Relaxed structures from a DFT study of an N vacancy near the interface of Si3N4 on the polar faces of Al0.25Ga0.75N

They can include metastable forms and reference structures, such as a clean host or a free molecule. Learned potentials proposed many of the starting structures, and made any amorphous part.

A periodic cell (Al20Ga55H21N145Si50, charge +3), relaxed in r2SCAN:
291
Lattice="11.4786 0 0 -0.4415 11.4701 0 -0.3003 -0.2072 23.7841" pbc="T T T"
H 7.223 10.336 0.015
N 10.253 1.198 0.387
N 5.842 5.074 0.639
N 0.126 6.633 0.565
N 6.975 1.984 0.719
N 3.272 5.742 0.696
N 3.801 2.705 0.797
N 9.156 4.328 0.79
N 2.185 8.893 0.823
N 10.586 9.666 0.8
N 4.318 11.1 0.779
N 1.67 0.402 0.925
N 0.775 3.536 0.869
N 8.31 7.364 0.861
N 5.267 8.066 0.971
N 7.484 10.44 0.985
Ga 8.71 2.561 1.246
Ga 7.828 5.523 1.272
Ga 10.137 7.855 1.344
Al 9.273 10.975 1.282
Ga 6.562 0.303 1.446
Al 0.418 1.644 1.364
Ga 5.701 3.205 1.356
Ga 10.843 4.83 1.405
Ga 1.842 7.071 1.359
Al 0.859 10.174 1.411
Ga 3.372 0.86 1.497
Ga 2.578 4.052 1.506
Ga 3.936 9.37 1.533
Ga 7.041 8.648 1.56
Al 4.847 6.36 1.659
N 9.247 10.938 3.199
N 0.372 1.748 3.26
N 8.778 2.482 3.263
N 5.662 3.331 3.314
N 10.981 4.844 3.316
N 7.772 5.564 3.279
N 1.801 7.084 3.306
N 10.117 7.834 3.278
N 0.879 10.065 3.31
N 6.534 0.213 3.371
N 3.497 0.967 3.402
N 2.594 4.095 3.391
N 3.913 9.339 3.437
N 4.795 6.346 3.465
N 6.962 8.623 3.453
Ga 1.686 0.438 3.947
Ga 10.097 1.24 3.946
Ga 7.002 2.017 3.949
Ga 9.173 4.295 3.89
Ga 10.555 9.649 3.926
Ga 3.925 2.763 4.003
Ga 0.794 3.518 3.972
Al 6.106 5.047 3.992
Al 3.038 5.829 4.031
Ga -0.018 6.597 3.974
Ga 8.33 7.319 3.96
Al 2.157 8.858 3.999
Ga 7.478 10.447 3.975
Al 5.238 8.122 4.066
Ga 4.361 11.161 4.065
N 1.702 0.461 5.897
N 10.106 1.232 5.89
N 6.984 1.967 5.904
N 3.899 2.763 5.927
N 0.788 3.545 5.912
N 9.251 4.311 5.859
N 6.11 5.045 5.862
N 2.998 5.848 5.897
N -0.01 6.57 5.917
N 8.344 7.36 5.893
N 5.204 8.144 5.92
N 2.173 8.848 5.89
N 10.544 9.657 5.868
N 7.433 10.467 5.917
N 4.376 11.138 5.996
Al 6.558 0.221 6.545
Ga 8.768 2.514 6.501
Al 10.982 4.809 6.5
Ga 7.886 5.562 6.496
Ga 4.792 6.329 6.543
Al 1.72 7.107 6.521
Ga 10.12 7.877 6.52
Ga 7.001 8.653 6.515
Al 3.898 9.376 6.545
Ga 9.222 10.923 6.547
Ga 3.459 0.972 6.578
Ga 0.389 1.74 6.564
Ga 5.675 3.265 6.553
Ga 2.569 4.047 6.554
Ga 0.836 10.145 6.556
N 6.543 0.225 8.441
N 8.763 2.514 8.445
N 10.997 4.802 8.399
N 7.834 5.567 8.428
N 1.729 7.109 8.395
N 3.925 9.343 8.426
N 3.43 1.013 8.532
N 0.425 1.709 8.527
N 5.635 3.294 8.5
N 2.616 4.014 8.497
N 4.835 6.328 8.488
N 10.114 7.918 8.46
N 6.958 8.637 8.451
N 0.854 10.2 8.524
N 9.22 10.922 8.494
Ga 9.207 4.324 9.018
Ga -0.038 6.612 9.026
Ga 8.327 7.372 9.017
Al 5.233 8.107 9.033
Ga 10.094 1.246 9.101
Ga 6.989 2.007 9.092
Al 3.905 2.765 9.115
Ga 0.84 3.527 9.129
Al 6.118 5.044 9.051
Ga 3.026 5.826 9.093
Ga 2.159 8.869 9.123
Ga 7.435 10.421 9.088
Ga 4.317 11.148 9.079
Al 1.724 0.464 9.172
Ga 10.565 9.697 9.186
N 9.2 4.33 10.943
N 6.137 5.019 10.943
N -0.01 6.657 10.949
N 8.357 7.402 10.929
N 5.223 8.109 10.919
N 10.076 1.306 11.046
N 3.909 2.778 11.014
N 2.974 5.856 11.037
N 4.269 11.067 11.023
N 1.696 0.469 11.101
N 7.042 1.993 11.066
N 0.82 3.507 11.129
N 2.186 8.817 11.089
N 7.431 10.431 11.05
N 10.565 9.764 11.211
Ga 10.973 4.882 11.508
Ga 4.793 6.297 11.534
Ga 6.468 0.184 11.603
Al 0.355 1.719 11.648
Al 8.793 2.591 11.555
Ga 5.68 3.249 11.615
Ga 7.867 5.641 11.568
Ga 10.114 7.912 11.613
Ga 6.996 8.617 11.561
Al 3.934 9.284 11.602
Ga 3.482 0.985 11.723
Al 1.677 7.08 11.673
Ga 9.137 11.036 11.733
Ga 2.605 4.072 11.759
Ga 0.949 10.131 11.853
H 0.226 1.52 13.231
H 3.739 1.157 13.309
N 8.948 2.958 13.36
N 10.803 5.212 13.444
N 5.019 6.151 13.435
N 6.088 0.048 13.451
N 8.078 5.797 13.491
N 10.019 7.824 13.519
N 6.997 8.325 13.462
N 2.948 4.309 13.645
N 1.411 7.147 13.558
N 4.071 8.713 13.565
N 5.582 3.19 13.744
N 9.005 0.013 13.802
H -0.01 4.532 13.834
N 1.603 9.836 13.816
H 6.555 3.459 13.941
Si 9.15 4.582 13.893
H 4.263 9.656 13.942
Si 8.41 7.439 14
Si 5.506 7.652 14.03
Si -0.192 6.835 14.127
H 0.457 2.638 14.247
Si 4.547 4.709 14.168
Si 2.397 8.346 14.302
H 9.308 10.985 14.336
Si 5.632 1.404 14.453
Si 8.839 1.734 14.53
Si 6.952 11.214 14.504
N 0.562 3.369 14.973
Si 2.163 3.915 15.087
Si 0.922 10.604 15.1
N 7.273 1.431 15.174
N 1.539 0.81 15.368
N 10.694 10.637 15.52
N 9.211 4.32 15.559
N 10.095 1.824 15.734
N 3.374 2.753 15.685
N 8.478 7.896 15.714
N 5.702 7.686 15.755
N 6.594 10.228 15.837
N 4.703 0.576 15.856
N 4.66 4.915 15.91
N -0.359 6.768 15.911
Si 10.616 3.439 15.953
N 2.802 8.024 16.012
Si -0.097 0.805 16.093
Si 3.025 1.194 16.131
H 9.058 5.118 16.159
N 1.896 5.213 16.275
Si 7.048 8.624 16.291
Si 4.524 3.423 16.747
Si 9.825 7.603 16.727
Si 4.375 7.955 16.726
N 1.314 10.049 16.766
Si 5.255 10.894 16.798
H 6.592 2.343 17.018
Si 3.394 5.432 17.029
Si 0.445 5.659 17.049
Si -0.341 10.208 17.137
N 4.23 9.589 17.392
N 10.992 4.133 17.461
Si 2.501 9.138 17.454
N 5.855 2.698 17.654
H 6.67 6.355 17.722
N -0.143 0.332 17.835
N 2.592 1.358 17.787
N 10.382 8.892 17.79
N 9.362 6.456 17.901
N 4.016 6.724 17.947
N 3.517 4.019 18.024
N 7.09 8.801 18.016
N 6.765 0.176 18.097
H 8.682 1.822 18.12
H 2 0.633 18.165
N 8.008 4.337 18.475
Si 7.855 6.045 18.537
Si 9.686 3.763 18.592
N 0.565 6.419 18.653
Si 7.34 10.384 18.748
N 9.397 2.083 18.804
Si 2.788 2.714 18.774
Si 6.561 3.719 18.993
Si 10.297 0.67 19.191
Si 5.781 1.172 19.193
Si 10.435 6.39 19.232
N 2.062 8.752 19.202
N 8.971 10.64 19.318
Si 10.136 9.273 19.466
Si 4.345 6.324 19.611
Si 6.578 8.117 19.573
N 4.075 2.159 19.834
N 5.382 4.821 19.838
N 10.14 4.777 19.906
Si 1.584 7.171 19.862
N 4.515 11.266 19.897
N 1.598 3.102 19.987
N 7.56 6.807 20.095
N 4.968 7.89 20.133
N 6.457 2.512 20.238
N 9.967 7.742 20.152
N 6.657 9.74 20.199
N 2.761 5.916 20.301
N 2.125 0.298 20.356
Si 1.7 10.009 20.442
N -0.041 9.876 20.477
Si 3.751 0.658 20.66
Si 4.957 3.378 20.7
Si 4.8 9.652 20.71
N 10.938 0.979 20.855
Si 1.087 1.577 20.854
Si 2.07 4.478 20.97
H -0.398 10.707 20.951
Si 8.759 7.388 21.294
H 0.263 8.257 21.425
Si 10.092 4.526 21.536
N 0.814 7.392 21.494
N 3.12 9.858 21.564
Si 7.285 10.074 21.786
N 8.365 0.269 22.004
N 3.736 3.817 22.052
N 0.688 4.784 22.099
N 9.731 6.082 22.161
N 8.252 8.731 22.158
N 4.097 0.971 22.311
Si 9.815 1.216 22.344
N 10.236 3.006 22.291
N 5.537 10.101 22.295
N 1.526 2.152 22.434
H 4.53 6.269 22.378
H 7.601 0.782 22.467
Si -0.044 6.359 22.601
Si 4.063 10.811 22.832
Si 3.198 2.252 22.929
Si 0.353 3.269 22.971
Si 4.231 5.131 23.259
H 7.961 7.382 23.645
H 1.977 8.705 23.587
H 10.237 9.437 23.56
H 4.989 7.878 23.734

A periodic cell (Al20Ga55H21N145Si50, charge +2, net moment 1 μB), relaxed in r2SCAN:
291
Lattice="11.4786 0 0 -0.4415 11.4701 0 -0.3003 -0.2072 23.7841" pbc="T T T"
H 7.247 10.32 0.035
N 10.213 1.163 0.479
N 0.088 6.574 0.5
N 9.156 4.371 0.636
N 6.986 1.979 0.741
N 5.897 5.091 0.732
N 3.321 5.695 0.694
N 3.811 2.662 0.836
N 0.779 3.512 0.835
N 2.17 8.859 0.807
N 10.575 9.641 0.801
N 4.309 11.071 0.807
N 1.651 0.374 0.939
N 8.297 7.36 0.878
N 5.256 8.052 0.985
N 7.476 10.425 1.012
Ga 8.739 2.473 1.238
Ga 7.761 5.555 1.303
Ga 1.84 7.012 1.268
Ga 10.144 7.821 1.31
Al 9.266 10.938 1.316
Ga 6.544 0.283 1.441
Al 0.419 1.639 1.355
Ga 5.691 3.191 1.363
Ga 10.941 4.841 1.387
Al 0.849 10.144 1.402
Ga 3.359 0.845 1.486
Ga 2.586 4.024 1.476
Ga 3.915 9.342 1.537
Ga 7.021 8.64 1.567
Al 4.828 6.349 1.668
N 8.792 2.497 3.231
N 9.241 10.919 3.225
N 0.374 1.737 3.26
N 5.663 3.313 3.326
N 10.964 4.825 3.288
N 7.794 5.531 3.27
N 1.795 7.057 3.261
N 10.117 7.815 3.261
N 0.873 10.041 3.307
N 6.534 0.202 3.374
N 3.491 0.946 3.404
N 2.59 4.078 3.38
N 3.908 9.319 3.443
N 4.795 6.334 3.478
N 6.958 8.604 3.464
Ga 1.684 0.417 3.935
Ga 10.104 1.229 3.936
Ga 7.002 2.008 3.937
Ga 9.183 4.283 3.914
Ga 10.554 9.626 3.924
Ga 3.917 2.745 3.994
Ga 0.801 3.501 3.96
Al 6.103 5.031 3.985
Al 3.031 5.813 4.013
Ga -0.013 6.587 3.951
Ga 8.338 7.31 3.951
Al 2.151 8.83 3.981
Ga 7.47 10.432 3.981
Al 5.231 8.106 4.071
Ga 4.355 11.146 4.059
N 1.696 0.449 5.891
N 10.1 1.226 5.881
N 6.989 1.958 5.895
N 3.897 2.753 5.923
N 0.783 3.538 5.901
N 9.252 4.301 5.864
N 6.114 5.037 5.856
N 2.993 5.838 5.886
N -0.012 6.555 5.899
N 8.343 7.347 5.886
N 5.201 8.134 5.924
N 2.168 8.832 5.878
N 10.54 9.644 5.866
N 7.429 10.456 5.921
N 4.374 11.128 5.994
Al 6.554 0.213 6.543
Ga 8.767 2.501 6.506
Ga 5.674 3.255 6.544
Ga 2.567 4.037 6.546
Al 10.986 4.801 6.5
Ga 7.883 5.554 6.498
Ga 4.787 6.318 6.535
Al 1.718 7.096 6.513
Ga 10.119 7.864 6.515
Ga 6.998 8.643 6.513
Al 3.892 9.367 6.539
Ga 0.833 10.132 6.548
Ga 9.219 10.914 6.543
Ga 3.455 0.962 6.571
Ga 0.386 1.731 6.556
N 6.54 0.223 8.439
N 8.761 2.51 8.445
N 10.995 4.798 8.395
N 7.831 5.561 8.425
N 1.724 7.105 8.387
N 6.955 8.634 8.448
N 3.919 9.34 8.42
N 3.426 1.007 8.525
N 0.42 1.706 8.518
N 5.634 3.289 8.492
N 2.612 4.008 8.49
N 4.832 6.322 8.481
N 10.11 7.912 8.454
N 0.849 10.193 8.513
N 9.216 10.919 8.489
Ga 9.205 4.32 9.022
Ga -0.041 6.608 9.026
Ga 8.322 7.367 9.015
Al 5.228 8.104 9.027
Ga 10.091 1.241 9.105
Ga 6.987 2.004 9.097
Al 3.902 2.759 9.11
Ga 0.837 3.521 9.129
Al 6.113 5.038 9.05
Ga 3.021 5.822 9.089
Ga 2.153 8.866 9.122
Ga 7.432 10.42 9.091
Ga 4.315 11.145 9.08
Al 1.719 0.458 9.164
Ga 10.562 9.696 9.184
N 9.196 4.332 10.943
N 6.132 5.017 10.94
N -0.016 6.658 10.945
N 8.346 7.4 10.922
N 5.217 8.113 10.91
N 10.072 1.308 11.048
N 3.908 2.775 11.005
N 2.966 5.858 11.028
N 4.269 11.069 11.021
N 1.686 0.464 11.082
N 7.043 1.997 11.068
N 0.816 3.505 11.126
N 2.179 8.822 11.084
N 7.428 10.435 11.052
N 10.56 9.766 11.203
Ga 10.969 4.883 11.516
Ga 4.787 6.301 11.527
Ga 6.465 0.189 11.615
Al 0.355 1.714 11.648
Al 8.794 2.596 11.569
Ga 5.674 3.247 11.622
Ga 7.862 5.64 11.576
Ga 10.1 7.916 11.603
Ga 6.989 8.619 11.56
Al 3.928 9.287 11.601
Ga 3.467 0.981 11.724
Al 1.671 7.085 11.673
Ga 9.134 11.039 11.749
Ga 2.604 4.07 11.757
Ga 0.942 10.136 11.864
H 0.241 1.496 13.228
H 3.647 1.13 13.295
N 8.965 2.97 13.371
N 10.796 5.231 13.441
N 5.015 6.169 13.419
N 6.102 0.078 13.463
N 8.071 5.801 13.496
N 1.396 7.175 13.547
N 9.993 7.847 13.501
N 6.988 8.334 13.457
N 2.955 4.311 13.628
N 4.058 8.733 13.555
N 5.595 3.202 13.743
N 9.027 0.02 13.808
H -0.009 4.562 13.847
N 1.577 9.859 13.827
H 6.567 3.484 13.929
Si 9.152 4.596 13.914
H 4.252 9.673 13.939
Si 8.395 7.448 14.008
Si 5.493 7.67 14.028
Si -0.214 6.866 14.109
H 0.469 2.655 14.246
Si 4.545 4.729 14.162
Si 2.38 8.37 14.308
H 9.33 10.997 14.353
Si 5.683 1.433 14.488
Si 8.873 1.747 14.549
Si 6.972 11.228 14.516
N 0.574 3.395 14.957
Si 2.183 3.926 15.085
Si 0.913 10.628 15.127
N 7.311 1.442 15.182
N 1.563 0.831 15.411
N 10.686 10.682 15.542
N 9.215 4.336 15.579
N 10.123 1.852 15.749
N 3.418 2.781 15.689
N 5.688 7.71 15.745
N 8.46 7.891 15.725
N 4.743 0.612 15.86
N 4.65 4.96 15.883
N -0.392 6.806 15.868
N 6.612 10.247 15.853
Si 10.633 3.468 15.969
N 2.797 8.06 16.006
Si -0.077 0.838 16.136
Si 3.067 1.226 16.147
H 9.057 5.119 16.199
N 1.915 5.255 16.232
Si 7.034 8.63 16.304
Si 4.596 3.474 16.748
Si 9.808 7.61 16.747
Si 4.365 7.966 16.727
N 1.278 10.04 16.778
Si 5.264 10.914 16.813
H 6.744 2.483 16.986
Si 3.396 5.437 17.019
Si 0.472 5.746 16.989
Si -0.372 10.228 17.162
N 11.077 4.178 17.433
N 4.226 9.614 17.377
Si 2.5 9.174 17.459
N 6.018 2.915 17.576
H 6.775 6.172 17.715
N 2.688 1.335 17.81
N 10.3 8.936 17.8
N -0.139 0.357 17.875
N 9.405 6.457 17.943
N 4.031 6.725 17.93
N 3.536 4.015 18.014
N 7.048 8.788 18.028
N 6.734 0.171 18.134
H 2.059 0.63 18.167
N 0.601 6.716 18.444
Si 7.929 6.029 18.632
Si 2.818 2.709 18.801
Si 9.983 3.864 18.787
Si 7.32 10.369 18.779
N 8.24 4.367 18.877
N 9.602 2.199 19.04
Si 6.673 3.724 19.035
Si 10.568 6.484 19.227
N 2.119 8.823 19.209
Si 10.337 0.673 19.259
Si 5.814 1.096 19.31
N 8.947 10.668 19.359
Si 10.095 9.28 19.5
H 8.779 2.231 19.646
Si 4.241 6.222 19.601
Si 6.506 8.091 19.582
Si 1.607 7.236 19.779
N 4.097 2.164 19.89
N 1.465 2.982 19.867
N 5.404 4.787 19.851
N 10.874 4.907 19.89
N 4.507 11.221 19.976
N 2.558 5.819 20.103
N 7.509 6.828 20.113
N 4.897 7.836 20.149
N 6.516 2.453 20.227
N 9.908 7.747 20.179
N 6.629 9.704 20.221
N 2.144 0.272 20.369
Si 1.11 4.601 20.42
N -0.042 9.856 20.469
Si 1.7 10.002 20.468
Si 3.75 0.663 20.697
Si 5.03 3.368 20.764
Si 4.744 9.578 20.762
Si 1.105 1.537 20.891
N 10.976 0.873 20.991
H -0.397 10.677 20.978
Si 8.703 7.335 21.321
N 0.712 7.316 21.399
H 0.163 8.178 21.369
N 3.086 9.775 21.627
Si 7.257 10.025 21.811
N 8.368 0.223 22.051
N 0.791 4.768 22.147
N 9.555 5.98 22.203
N 8.212 8.686 22.204
N 4.184 3.652 22.251
N 5.512 10.034 22.335
N 4.078 0.895 22.353
Si 9.837 1.175 22.397
N 1.602 2.17 22.421
N 10.183 2.951 22.393
H 4.598 6.228 22.388
H 7.602 0.745 22.499
Si -0.148 6.187 22.467
Si 9.056 4.312 22.636
Si 3.292 2.278 22.924
Si 0.381 3.296 22.893
Si 4.033 10.757 22.854
Si 4.331 5.063 23.248
H 1.975 8.703 23.572
H 10.218 9.42 23.561
H 7.944 7.398 23.662
H 4.975 7.863 23.747

A periodic cell (Al20Ga55H21N145Si50, net moment 1 μB), relaxed in r2SCAN:
291
Lattice="11.4786 0 0 -0.4415 11.4701 0 -0.3003 -0.2072 23.7841" pbc="T T T"
H 7.47 10.346 0.058
N 0.085 6.597 0.525
N 9.161 4.398 0.652
N 5.906 5.111 0.745
N 3.324 5.705 0.715
N 6.989 2.007 0.793
N 3.813 2.677 0.816
N 2.154 8.88 0.829
N 4.305 11.091 0.778
N 0.804 3.525 0.877
N 8.295 7.38 0.896
N 10.548 9.679 0.876
N 1.631 0.406 1.001
N 10.141 1.219 0.996
N 5.251 8.073 0.995
N 7.494 10.44 1.061
Ga 8.762 2.437 1.318
Ga 7.764 5.566 1.313
Ga 1.849 7.019 1.274
Ga 10.142 7.849 1.331
Ga 6.549 0.294 1.423
Ga 5.685 3.207 1.36
Ga 10.948 4.84 1.405
Al 0.828 10.173 1.434
Ga 3.353 0.872 1.467
Al 0.365 1.649 1.451
Ga 2.601 4.031 1.485
Ga 3.91 9.372 1.525
Al 9.264 11.001 1.476
Ga 7.016 8.664 1.574
Al 4.827 6.36 1.663
N 8.752 2.533 3.345
N 5.649 3.324 3.344
N 10.962 4.824 3.315
N 7.793 5.545 3.29
N 1.794 7.061 3.279
N 10.117 7.812 3.291
N 0.868 10.044 3.345
N 6.534 0.2 3.383
N 3.501 0.951 3.407
N 0.412 1.755 3.37
N 2.597 4.086 3.4
N 3.904 9.326 3.444
N 9.225 10.88 3.372
N 4.794 6.341 3.483
N 6.948 8.605 3.479
Ga 10.1 1.244 3.929
Ga 9.174 4.297 3.95
Ga 1.699 0.423 3.954
Ga 6.984 2.014 3.955
Ga 3.914 2.748 3.999
Ga 0.814 3.515 3.994
Al 6.099 5.036 3.987
Al 3.035 5.817 4.016
Ga -0.014 6.585 3.961
Ga 8.332 7.317 3.959
Al 2.15 8.832 3.987
Ga 10.556 9.615 3.974
Ga 7.453 10.427 4.021
Al 5.225 8.109 4.068
Ga 4.357 11.152 4.056
N 1.704 0.437 5.923
N 10.1 1.224 5.91
N 6.973 1.948 5.927
N 3.892 2.748 5.938
N 0.786 3.545 5.941
N 9.253 4.31 5.907
N 6.112 5.034 5.867
N 2.994 5.834 5.897
N -0.012 6.55 5.919
N 8.34 7.346 5.903
N 5.197 8.127 5.93
N 2.171 8.823 5.892
N 10.549 9.629 5.917
N 7.415 10.447 5.964
N 4.37 11.121 6.004
Ga 8.763 2.494 6.505
Al 10.986 4.799 6.523
Ga 7.878 5.553 6.51
Ga 4.785 6.313 6.537
Al 1.717 7.088 6.519
Ga 10.118 7.852 6.533
Ga 6.992 8.633 6.524
Al 3.891 9.359 6.54
Ga 9.219 10.912 6.545
Al 6.545 0.206 6.558
Ga 3.456 0.955 6.579
Ga 0.385 1.725 6.559
Ga 5.668 3.25 6.55
Ga 2.569 4.034 6.558
Ga 0.84 10.124 6.566
N 10.994 4.785 8.419
N 7.824 5.547 8.44
N 1.722 7.087 8.396
N 3.92 9.32 8.424
N 6.534 0.205 8.455
N 3.426 0.994 8.537
N 0.422 1.693 8.534
N 8.757 2.495 8.454
N 5.629 3.277 8.502
N 2.614 3.996 8.506
N 4.829 6.306 8.488
N 10.105 7.893 8.475
N 6.951 8.612 8.462
N 0.852 10.177 8.535
N 9.216 10.903 8.501
Ga 9.199 4.303 9.025
Ga -0.043 6.593 9.038
Ga 8.318 7.348 9.027
Al 5.225 8.084 9.035
Ga 10.089 1.226 9.104
Ga 6.983 1.99 9.095
Al 3.902 2.745 9.118
Ga 0.839 3.506 9.139
Al 6.108 5.022 9.058
Ga 3.02 5.808 9.099
Ga 2.155 8.846 9.125
Ga 7.432 10.398 9.089
Ga 4.309 11.125 9.08
Al 1.72 0.445 9.171
Ga 10.56 9.679 9.19
N 9.192 4.306 10.946
N 6.129 4.99 10.946
N 8.343 7.37 10.933
N 5.214 8.082 10.916
N 10.07 1.286 11.049
N 3.906 2.753 11.01
N 2.963 5.837 11.04
N -0.023 6.635 10.956
N 7.432 10.4 11.047
N 4.262 11.039 11.016
N 1.687 0.446 11.094
N 7.04 1.969 11.063
N 0.818 3.487 11.139
N 2.181 8.789 11.081
N 10.559 9.741 11.209
Ga 10.962 4.858 11.522
Ga 4.785 6.27 11.547
Ga 6.468 0.156 11.592
Al 0.351 1.695 11.647
Al 8.786 2.57 11.562
Ga 5.674 3.217 11.632
Ga 7.858 5.609 11.584
Ga 10.094 7.893 11.615
Ga 6.985 8.589 11.568
Al 3.928 9.257 11.609
Ga 3.475 0.957 11.722
Al 1.663 7.059 11.68
Ga 9.132 11.014 11.749
Ga 2.611 4.05 11.777
Ga 0.947 10.107 11.853
H 0.221 1.492 13.226
H 3.707 1.115 13.292
N 6.107 0.003 13.425
N 8.94 2.938 13.365
N 10.779 5.196 13.444
N 5.027 6.116 13.432
N 8.062 5.754 13.502
N 9.973 7.81 13.509
N 6.982 8.284 13.457
N 4.06 8.682 13.545
N 2.983 4.289 13.637
N 1.372 7.14 13.552
N 5.6 3.138 13.722
N 9.025 -0.02 13.781
H -0.013 4.537 13.844
N 1.61 9.821 13.768
H 6.575 3.389 13.925
Si 9.14 4.553 13.926
H 4.248 9.616 13.945
Si 8.379 7.397 14.018
Si 5.487 7.621 14.038
Si -0.236 6.831 14.122
H 0.503 2.654 14.217
Si 4.583 4.666 14.19
Si 2.382 8.328 14.297
H 9.342 10.957 14.317
Si 5.635 1.342 14.452
Si 8.849 1.702 14.526
Si 6.968 11.159 14.487
N 0.599 3.383 14.94
N 7.29 1.369 15.146
Si 2.211 3.911 15.098
Si 0.937 10.584 15.061
N 1.577 0.786 15.341
N 10.693 10.631 15.41
N 9.223 4.289 15.595
N 10.133 1.829 15.703
N 3.402 2.752 15.681
N 5.66 7.656 15.747
N 8.427 7.792 15.735
N 4.678 0.472 15.754
N 6.602 10.163 15.802
Si 10.67 3.446 15.945
N 4.739 4.865 15.913
N -0.429 6.747 15.877
Si -0.061 0.784 16.015
N 2.784 8.047 15.979
Si 3.06 1.193 16.125
H 9.049 5.067 16.218
N 1.979 5.267 16.221
Si 7.012 8.559 16.312
Si 4.341 7.944 16.733
N 1.245 9.984 16.703
Si 4.591 3.374 16.796
Si 9.736 7.487 16.796
Si 5.262 10.864 16.777
H 6.473 2.066 16.931
Si 3.475 5.414 17.036
Si 0.538 5.774 16.978
Si -0.416 10.145 17.038
N -0.317 4.169 17.395
Si 2.481 9.167 17.433
N 4.205 9.592 17.352
N 5.732 2.392 17.553
N -0.151 0.295 17.711
N 10.245 8.893 17.749
N 2.647 1.366 17.781
H 8.969 2.117 17.798
H 6.776 5.798 17.836
N 4.001 6.747 17.939
N 6.778 0.114 18.043
N 3.549 4.022 18.007
N 9.319 6.329 18.015
N 7.039 8.732 18.021
H 2.094 0.632 18.196
N 0.556 6.784 18.408
N 9.437 2.139 18.713
Si 7.31 10.343 18.725
Si 2.849 2.739 18.798
Si 10.167 3.953 18.78
Si 7.846 5.786 18.842
Si 10.338 0.643 19.04
Si 5.765 1.301 19.019
Si 10.546 6.491 19.232
N 2.064 8.883 19.179
N 8.517 4.281 19.288
N 8.953 10.669 19.271
Si 10.093 9.299 19.458
Si 6.495 8.089 19.601
Si 4.204 6.321 19.682
N 4.945 -0.157 19.816
Si 1.54 7.316 19.773
N 4.146 2.264 19.854
N 1.53 3.078 19.857
N -0.443 4.94 19.894
Si 8.164 2.8 20.097
N 5.247 5.084 20.061
N 2.49 5.93 20.11
N 4.86 7.964 20.116
N 6.526 2.413 20.22
N 7.489 6.83 20.182
N 9.901 7.779 20.163
N 6.664 9.727 20.192
N 2.172 0.366 20.334
N -0.054 9.951 20.416
Si 1.712 10.101 20.435
Si 1.233 4.685 20.472
Si 3.822 0.754 20.637
N 10.947 1.126 20.623
Si 5.125 3.544 20.611
Si 4.765 9.706 20.665
Si 1.129 1.641 20.809
H -0.446 10.727 20.951
Si 8.701 7.375 21.332
N 0.678 7.389 21.425
H 0.115 8.239 21.424
Si 9.541 1.626 21.598
N 3.096 9.855 21.568
Si 7.268 10.079 21.785
N 8.425 0.262 22.015
N 4.243 3.67 22.227
N 0.837 4.804 22.197
N 9.573 6.005 22.199
N 8.221 8.735 22.205
N 4.104 0.933 22.314
N 5.525 10.124 22.273
H 7.645 0.78 22.444
N 1.613 2.186 22.386
N 10.258 3.001 22.45
Si -0.132 6.214 22.489
H 4.579 6.3 22.451
Si 9.103 4.341 22.674
Si 4.042 10.804 22.809
Si 3.34 2.324 22.877
Si 0.435 3.302 22.937
Si 4.355 5.069 23.219
H 1.943 8.729 23.592
H 10.144 9.515 23.64
H 7.944 7.415 23.68
H 4.972 7.868 23.757
